Relaxed structures from a DFT study of F on O's site in amorphous In-Ga-Zn oxide (In:Ga:Zn = 1:3:6)

They can include metastable forms and reference structures, such as a clean host or a free molecule. Learned potentials proposed many of the starting structures, and made any amorphous part.

A periodic cell (FGa21In7O83Zn42, charge +1), relaxed in r2SCAN:
154
Lattice="12.3624 0 0 0 12.3624 0 0 0 12.3624" pbc="T T T"
Zn 10.466 8.348 0.114
O 4.192 10.731 0.124
Zn 11.253 3.074 0.223
Ga 6.564 3.868 0.439
In 2.93 8.131 0.496
Ga 5.599 9.631 0.741
Zn 10.726 12.192 0.71
O 7.372 2.258 0.841
O 8.64 8.46 0.812
Ga 1.191 0.933 0.96
O 7.24 5.51 0.952
Zn 6.146 0.709 1.107
Zn 8.444 10.44 1.07
O 6.652 11.13 1.106
O 0.14 11.764 1.141
O 2.384 3.59 1.159
Zn 3.42 5.229 1.168
O 9.878 3.593 1.429
Zn 9.992 5.509 1.399
O 12.041 5.516 1.505
O 2.869 0.706 1.615
O 5.073 4.147 1.614
O 11.631 8.715 1.705
O 2.106 9.832 1.743
Ga 3.306 11.286 1.656
O 0.076 2.18 1.772
Ga 0.422 7.18 1.834
O 4.615 8.48 1.788
O 9.328 0.409 1.911
Ga 8.85 2.233 1.986
O 2.354 6.638 2.031
Ga 0.327 10.187 2.048
Zn 3.839 2.475 2.178
Zn 0.828 4.151 2.214
Ga 6.086 5.497 2.564
Zn 8.548 7.979 2.655
O 5.475 1.375 2.875
O 9.613 6.333 3.222
O 8.788 9.917 3.203
O 4.286 11.086 3.19
O 6.949 7.035 3.267
O 7.171 4.324 3.533
Zn 4.168 9.188 3.577
Ga 12.313 2.02 3.658
O 8.458 2.001 3.811
O 0.403 7.255 3.755
O 12.257 10.391 3.865
In 9.071 12.293 3.905
Zn 6.57 2.568 4.044
Zn 2.381 6.675 3.956
Ga 5.17 0.002 4.147
O 3.513 3.008 4.091
O 0.243 3.789 4.05
O 4.817 5.81 4.059
O 1.237 0.8 4.204
Ga 8.217 5.627 4.277
Zn 10.441 9.564 4.307
O 10.896 1.287 4.549
Zn 11.134 6.535 4.507
Zn 7.394 9.973 4.59
O 6.972 11.934 4.617
O 2.76 8.46 4.747
Zn 0.842 8.942 4.71
O 5.723 9.086 4.771
Ga 2.7 1.58 5.037
Ga 5.886 7.194 4.952
Ga 3.949 4.49 5.08
Zn 12.05 12.015 5.095
F 9.45 4.555 5.333
O 10.084 11.204 5.332
Zn 9.494 2.492 5.385
O 2.457 5.487 5.442
O 10.339 8.083 5.522
O 4.124 0.556 5.574
O 7.435 6.432 5.745
O 6.729 2.286 5.966
In 0.837 4.334 6.009
O 11.718 5.782 6.296
Zn 7.152 0.45 6.437
O 1.83 2.513 6.386
O 4.839 7.475 6.498
O 7.778 9.468 6.514
Zn 8.587 7.723 6.607
Ga 2.88 8.327 6.621
O 0.807 8.901 6.69
O 4.502 4.195 6.898
In 5.631 9.515 7.049
O 0.097 12.018 7.01
Zn 9.344 10.572 7.066
O 9.82 2.662 7.242
Zn 10.18 5.064 7.27
O 3.522 9.93 7.258
Ga 6.054 3.22 7.369
In 11.439 7.753 7.428
O 5.972 11.607 7.469
O 8.715 0.028 7.57
Zn 1.127 1.153 7.68
Zn 4.337 6.067 7.678
Ga 0.31 10.384 7.817
Zn 4.434 0.369 7.922
Zn 10.522 0.816 7.935
O 9.608 6.838 7.986
O 2.73 7.127 8.007
O 7.415 4.245 8.135
O 10.892 9.778 8.091
O 1.145 4.355 8.204
Zn 2.822 3.253 8.255
O 2.825 1.336 8.557
O 5.562 2.02 8.673
Ga 8.881 3.252 8.732
Zn 1.303 6.178 8.679
O 12.049 1.83 8.823
Zn 7.344 11.523 8.84
O 5.478 8.997 9.114
O 10.204 4.492 9.208
Zn 12.013 3.689 9.358
O 5.103 5.935 9.439
O 12.17 7.051 9.387
In 3.33 9.961 9.359
O 8.462 10.032 9.424
O 1.21 10.152 9.37
Zn 7.009 5.518 9.476
O 10.62 12.08 9.674
O 4.094 11.806 9.781
Zn 9.877 6.407 9.983
Zn 7.212 8.746 10.014
Ga 10.214 10.272 9.965
O 8.227 2.312 10.134
O 3.16 3.597 10.259
O 7.936 6.889 10.341
Ga 6.302 1.97 10.374
O 6.989 0.082 10.521
Zn 12.133 0.832 10.481
Zn 3.227 1.097 10.501
Zn 4.74 7.633 10.49
Zn 0.653 8.575 10.524
Ga 4.442 4.777 10.742
O 3.007 8.515 10.81
In 9.032 0.543 10.927
O 6.103 3.889 11.007
O 11.204 9.168 10.954
O 0.049 4.028 11.293
Zn 5.301 11.775 11.275
O 1.447 1.278 11.487
Zn 1.832 3.32 11.642
O 5.025 1.392 11.711
O 6.149 8.492 11.748
O 10.771 1.387 11.819
Zn 12.212 5.906 11.762
O 4.03 6.108 11.938
O 10.305 6.388 11.947
O 9.5 11.135 11.977
Zn 7.527 7.104 12.267
O 0.929 7.467 12.273

A periodic cell (FGa21In7O83Zn42, charge +1), relaxed in HSE06:
154
Lattice="12.3624 0 0 0 12.3624 0 0 0 12.3624" pbc="T T T"
Zn 10.471 8.351 0.109
O 4.191 10.745 0.118
Zn 11.244 3.061 0.22
Ga 6.557 3.871 0.445
In 2.916 8.146 0.495
Ga 5.585 9.636 0.726
Zn 10.712 12.209 0.725
O 8.646 8.453 0.814
O 7.371 2.274 0.861
Ga 1.19 0.927 0.965
O 7.228 5.508 0.953
Zn 6.15 0.717 1.109
Zn 8.427 10.426 1.062
O 6.642 11.128 1.088
O 2.383 3.602 1.165
Zn 3.419 5.24 1.171
O 0.128 11.773 1.154
O 9.88 3.593 1.433
Zn 10.005 5.506 1.409
O 12.049 5.528 1.51
O 2.864 0.704 1.614
O 5.073 4.157 1.62
Ga 3.31 11.289 1.649
O 11.649 8.722 1.693
O 2.101 9.848 1.727
O 0.083 2.182 1.772
Ga 0.429 7.19 1.831
O 4.595 8.498 1.772
O 9.327 0.432 1.935
Ga 8.844 2.249 2.003
O 2.351 6.655 2.027
Ga 0.33 10.195 2.046
Zn 3.834 2.483 2.189
Zn 0.823 4.152 2.217
Ga 6.096 5.487 2.573
Zn 8.539 7.976 2.655
O 5.477 1.378 2.877
O 9.614 6.334 3.23
O 8.779 9.902 3.211
O 4.291 11.092 3.178
O 6.947 7.027 3.268
O 7.186 4.322 3.535
Zn 4.179 9.2 3.576
Ga 12.326 2.021 3.655
O 0.403 7.269 3.749
O 8.469 2.009 3.83
O 12.263 10.387 3.862
In 9.06 12.309 3.907
Zn 2.37 6.689 3.956
Ga 5.166 0.007 4.138
Zn 6.579 2.567 4.057
O 3.524 3.006 4.106
O 0.25 3.783 4.055
O 4.837 5.799 4.075
O 1.245 0.808 4.199
Ga 8.221 5.627 4.275
Zn 10.438 9.58 4.3
O 10.912 1.294 4.543
Zn 11.141 6.55 4.514
Zn 7.386 9.985 4.598
O 6.971 11.943 4.609
Zn 0.853 8.949 4.715
O 2.77 8.462 4.751
O 5.726 9.077 4.773
Ga 2.702 1.583 5.039
Ga 5.895 7.191 4.954
Ga 3.952 4.491 5.086
Zn 12.059 12.02 5.086
F 9.455 4.562 5.349
O 10.078 11.224 5.31
Zn 9.543 2.505 5.382
O 2.452 5.475 5.418
O 10.354 8.099 5.526
O 4.113 0.544 5.558
O 7.45 6.439 5.736
O 6.689 2.273 5.974
In 0.843 4.337 6.002
O 11.73 5.781 6.299
Zn 7.133 0.443 6.439
O 1.82 2.515 6.378
O 4.858 7.48 6.5
O 7.774 9.467 6.518
Zn 8.596 7.729 6.598
Ga 2.896 8.322 6.619
O 0.81 8.897 6.691
O 4.503 4.2 6.9
Zn 9.348 10.576 7.041
O 0.129 12 6.994
In 5.634 9.507 7.057
O 9.805 2.634 7.253
Zn 10.184 5.096 7.279
O 3.531 9.912 7.273
Ga 6.044 3.216 7.374
In 11.442 7.768 7.425
O 5.964 11.591 7.47
O 8.705 0.013 7.56
Zn 1.117 1.158 7.672
Zn 4.357 6.074 7.681
Ga 0.327 10.379 7.81
Zn 4.432 0.36 7.932
Zn 10.501 0.817 7.95
O 9.622 6.864 7.989
O 2.733 7.109 7.979
O 7.406 4.231 8.145
O 10.901 9.791 8.078
O 1.133 4.348 8.194
Zn 2.808 3.247 8.264
O 2.818 1.333 8.552
O 5.561 2.017 8.68
Ga 8.874 3.246 8.728
Zn 1.304 6.172 8.654
O 12.046 1.819 8.83
Zn 7.352 11.51 8.831
O 5.481 8.988 9.112
O 10.194 4.49 9.191
Zn 12.006 3.683 9.357
O 5.094 5.924 9.449
O 12.186 7.069 9.354
In 3.333 9.949 9.362
O 8.461 10.021 9.433
O 1.22 10.144 9.363
Zn 6.988 5.48 9.512
O 10.599 12.077 9.677
O 4.078 11.794 9.78
Ga 10.214 10.266 9.932
Zn 9.862 6.403 9.986
Zn 7.213 8.727 10.009
O 8.233 2.299 10.132
O 3.152 3.593 10.267
O 7.928 6.867 10.343
Ga 6.312 1.961 10.371
O 6.999 0.078 10.507
Zn 12.122 0.83 10.487
Zn 3.213 1.085 10.492
Zn 4.745 7.626 10.505
Zn 0.634 8.578 10.515
Ga 4.433 4.768 10.745
O 3.028 8.525 10.821
In 9.028 0.527 10.929
O 11.188 9.176 10.942
O 6.098 3.886 11.014
O 0.045 4.026 11.294
Zn 5.303 11.779 11.258
O 1.446 1.273 11.495
O 5.047 1.384 11.709
Zn 1.825 3.314 11.653
O 10.759 1.382 11.813
Zn 12.21 5.901 11.781
O 6.153 8.493 11.752
O 4.021 6.096 11.933
O 10.311 6.39 11.946
O 9.492 11.15 12.001
Zn 7.527 7.104 12.27
O 0.934 7.471 12.266

A periodic cell (FGa21In7O83Zn42, charge -1), relaxed in r2SCAN:
154
Lattice="12.3624 0 0 0 12.3624 0 0 0 12.3624" pbc="T T T"
Zn 10.448 8.384 0.033
O 4.233 10.759 0.111
Zn 11.237 3.108 0.175
Ga 6.542 3.849 0.448
In 2.963 8.093 0.483
Ga 5.629 9.66 0.726
O 8.645 8.433 0.791
Zn 10.682 12.272 0.819
Ga 1.216 0.885 0.896
O 7.196 5.509 0.955
O 7.405 2.364 1.068
O 2.399 3.558 1.08
O 0.117 11.759 1.113
Zn 6.297 0.706 1.2
Zn 3.406 5.205 1.189
Zn 8.467 10.412 1.179
O 6.677 11.103 1.229
O 12.067 5.529 1.41
Zn 10.041 5.561 1.378
O 2.908 0.698 1.512
O 9.978 3.647 1.5
O 5.046 4.142 1.632
O 11.627 8.713 1.628
Ga 3.341 11.282 1.645
O 0.122 2.155 1.653
O 2.124 9.839 1.679
Ga 0.426 7.183 1.773
O 4.631 8.506 1.769
O 9.266 0.505 1.992
O 2.351 6.623 2.039
Ga 0.339 10.163 1.972
Zn 3.896 2.443 2.148
Ga 8.905 2.356 2.125
Zn 0.832 4.152 2.109
Ga 6.061 5.471 2.58
Zn 8.537 7.951 2.634
O 5.543 1.373 2.94
O 9.616 6.354 3.213
O 8.802 9.858 3.193
O 4.264 11.092 3.212
O 6.92 7.029 3.253
Ga 0.131 1.964 3.524
O 7.188 4.33 3.53
Zn 4.171 9.178 3.563
O 0.369 7.274 3.69
O 12.3 10.344 3.793
O 0.273 3.743 3.922
In 9.128 0.032 3.996
O 8.637 2.138 4
Zn 2.281 6.592 3.977
O 1.411 0.763 4.069
Zn 6.655 2.584 4.118
O 3.587 2.984 4.071
O 4.804 5.783 4.093
Zn 10.47 9.564 4.248
Ga 5.21 12.347 4.157
O 11.071 1.145 4.314
Ga 8.198 5.664 4.276
Zn 11.115 6.601 4.539
Zn 7.436 9.97 4.589
O 7.024 11.934 4.611
O 2.775 8.397 4.707
Zn 0.867 8.921 4.687
O 5.737 9.098 4.758
Ga 5.86 7.194 4.941
Ga 2.782 1.56 5.019
Zn 12.171 11.963 4.996
Ga 3.89 4.466 5.111
Zn 10.087 2.683 5.199
O 10.163 11.194 5.286
F 9.377 4.693 5.365
O 2.348 5.386 5.436
O 10.318 8.15 5.536
O 4.168 0.508 5.597
O 7.406 6.479 5.74
O 6.59 2.257 6.011
In 0.629 4.209 5.999
O 1.882 2.512 6.312
O 11.815 5.965 6.287
Zn 7.137 0.469 6.435
O 4.827 7.473 6.488
O 7.806 9.459 6.509
O 11.131 3.261 6.616
Zn 8.609 7.696 6.638
Ga 2.898 8.285 6.588
O 0.864 8.848 6.661
O 0.484 11.88 6.779
O 4.494 4.202 6.933
In 5.659 9.518 7.011
Zn 9.427 10.562 6.988
O 3.543 9.901 7.206
Zn 10.314 4.978 7.282
Ga 6.049 3.213 7.446
In 11.471 7.752 7.447
O 8.72 12.333 7.447
Zn 1.01 1.202 7.511
O 5.969 11.598 7.468
Zn 4.354 6.066 7.693
Ga 0.448 10.369 7.744
Zn 4.444 0.395 7.868
O 9.657 6.802 7.994
O 2.748 7.134 8.021
O 10.99 9.827 8.056
Zn 10.143 1.162 8.175
Zn 2.802 3.232 8.223
O 1.115 4.303 8.19
O 7.439 4.137 8.258
O 2.763 1.288 8.422
Zn 1.322 6.111 8.612
O 12.041 1.718 8.806
O 5.507 2.022 8.751
Zn 7.404 11.488 8.794
Ga 8.88 3.054 8.944
O 5.509 9.006 9.083
Zn 11.966 3.614 9.275
O 10.164 4.448 9.264
In 3.397 9.892 9.295
O 12.271 7.071 9.409
O 8.499 9.971 9.391
O 1.279 10.192 9.351
O 5.099 5.978 9.461
Zn 6.972 5.383 9.598
O 10.441 12.109 9.709
O 4.042 11.788 9.768
Ga 10.254 10.274 9.86
Zn 9.785 6.304 9.967
Zn 7.239 8.715 9.997
Zn 2.691 0.662 10.216
O 3.081 3.722 10.182
O 6.95 0.038 10.429
O 7.886 6.845 10.352
Zn 11.96 0.796 10.478
Ga 6.255 2 10.456
Zn 4.785 7.658 10.495
Zn 0.696 8.604 10.503
O 8.091 2.461 10.585
Ga 4.352 4.853 10.748
O 3.053 8.535 10.806
O 11.259 9.275 10.946
O 5.984 3.967 11.05
In 8.912 0.554 11.061
O 0.04 4.015 11.24
Zn 5.227 11.917 11.286
O 1.347 1.224 11.414
Zn 1.827 3.292 11.565
Zn 12.221 5.934 11.624
O 6.168 8.514 11.737
O 10.712 1.402 11.859
O 10.316 6.417 11.902
O 5.273 1.419 11.959
O 3.996 6.163 11.986
O 9.461 11.181 12.117
O 0.962 7.475 12.237
Zn 7.505 7.091 12.278

A periodic cell (FGa21In7O83Zn42, charge -1), relaxed in HSE06:
154
Lattice="12.3624 0 0 0 12.3624 0 0 0 12.3624" pbc="T T T"
Zn 10.456 8.382 0.033
O 4.234 10.773 0.103
Zn 11.228 3.093 0.169
Ga 6.534 3.851 0.457
In 2.953 8.096 0.475
Ga 5.614 9.662 0.709
O 8.65 8.425 0.786
Zn 10.668 12.284 0.829
Ga 1.208 0.877 0.902
O 7.181 5.509 0.957
O 7.398 2.378 1.089
O 2.393 3.564 1.09
O 0.104 11.765 1.129
Zn 6.3 0.71 1.206
Zn 3.399 5.21 1.186
Zn 8.448 10.399 1.181
O 6.664 11.097 1.214
O 12.075 5.538 1.421
Zn 10.052 5.558 1.386
O 2.897 0.692 1.516
O 9.976 3.647 1.494
O 5.04 4.152 1.637
O 11.647 8.716 1.619
Ga 3.344 11.282 1.636
O 0.124 2.15 1.662
O 2.12 9.85 1.661
Ga 0.436 7.19 1.773
O 4.61 8.521 1.751
O 9.272 0.526 2.02
O 2.349 6.636 2.035
Ga 0.344 10.169 1.972
Ga 8.9 2.37 2.133
Zn 0.82 4.144 2.119
Zn 3.887 2.45 2.162
Ga 6.062 5.464 2.588
Zn 8.523 7.942 2.627
O 5.541 1.376 2.944
O 9.612 6.355 3.214
O 8.789 9.834 3.192
O 4.267 11.098 3.201
O 6.911 7.021 3.25
Ga 0.134 1.961 3.531
O 7.189 4.331 3.535
Zn 4.181 9.187 3.56
O 0.372 7.285 3.686
O 12.305 10.34 3.791
O 0.269 3.734 3.933
In 9.128 0.067 4.009
O 8.648 2.156 4.008
Zn 2.278 6.604 3.979
O 1.413 0.772 4.078
Zn 6.66 2.584 4.13
O 3.592 2.983 4.086
O 4.813 5.778 4.105
Ga 5.206 12.351 4.15
Zn 10.463 9.575 4.229
O 11.076 1.157 4.331
Ga 8.199 5.664 4.27
Zn 11.122 6.611 4.54
Zn 7.43 9.984 4.591
O 7.026 11.947 4.601
O 2.785 8.398 4.713
Zn 0.877 8.923 4.69
O 5.739 9.092 4.758
Ga 5.867 7.193 4.941
Ga 2.783 1.565 5.029
Zn 12.176 11.963 4.991
Ga 3.892 4.467 5.117
Zn 10.11 2.705 5.201
O 10.152 11.204 5.258
F 9.385 4.704 5.357
O 2.343 5.371 5.415
O 10.332 8.165 5.53
O 4.164 0.503 5.584
O 7.417 6.485 5.727
O 6.584 2.251 6.02
In 0.634 4.211 6.004
O 1.88 2.513 6.316
O 11.83 5.976 6.287
Zn 7.122 0.458 6.436
O 4.846 7.48 6.489
O 7.801 9.458 6.508
O 11.147 3.287 6.623
Zn 8.618 7.699 6.623
Ga 2.91 8.283 6.587
O 0.869 8.849 6.661
O 0.487 11.87 6.775
O 4.509 4.208 6.928
In 5.661 9.51 7.015
Zn 9.43 10.563 6.962
O 3.552 9.887 7.22
Zn 10.325 4.994 7.286
In 11.471 7.762 7.43
O 8.717 12.322 7.433
Zn 1.008 1.194 7.508
Ga 6.051 3.209 7.452
O 5.964 11.582 7.467
Zn 4.375 6.071 7.692
Ga 0.458 10.362 7.739
Zn 4.449 0.389 7.887
O 9.669 6.818 7.985
O 2.755 7.115 7.993
O 10.995 9.833 8.04
Zn 10.13 1.151 8.19
Zn 2.786 3.225 8.24
O 1.113 4.306 8.191
O 7.435 4.124 8.271
O 2.76 1.283 8.424
Zn 1.315 6.12 8.588
O 12.048 1.705 8.814
O 5.511 2.022 8.757
Zn 7.414 11.479 8.782
Ga 8.881 3.051 8.959
O 5.511 8.998 9.078
Zn 11.959 3.603 9.265
O 10.162 4.454 9.261
In 3.399 9.884 9.298
O 1.287 10.186 9.342
O 12.273 7.099 9.366
O 8.498 9.96 9.392
O 5.095 5.969 9.469
Zn 6.96 5.363 9.62
O 10.429 12.097 9.716
Ga 10.253 10.264 9.828
O 4.031 11.775 9.768
Zn 9.788 6.307 9.961
Zn 7.24 8.7 9.991
Zn 2.683 0.653 10.212
O 3.08 3.714 10.198
O 6.963 0.037 10.413
O 7.888 6.831 10.351
Zn 11.951 0.79 10.482
Ga 6.267 1.994 10.457
Zn 4.788 7.653 10.5
Zn 0.671 8.604 10.492
O 8.092 2.455 10.603
Ga 4.348 4.847 10.751
O 3.072 8.544 10.813
O 11.241 9.286 10.938
In 8.912 0.544 11.054
O 5.976 3.964 11.062
O 0.038 4.008 11.244
Zn 5.235 11.918 11.268
O 1.346 1.21 11.424
Zn 1.821 3.28 11.576
Zn 12.222 5.917 11.661
O 6.17 8.511 11.737
O 10.705 1.394 11.854
O 10.325 6.417 11.902
O 5.293 1.408 11.954
O 3.978 6.156 11.978
O 9.441 11.205 12.144
O 0.964 7.474 12.229
Zn 7.508 7.088 12.275
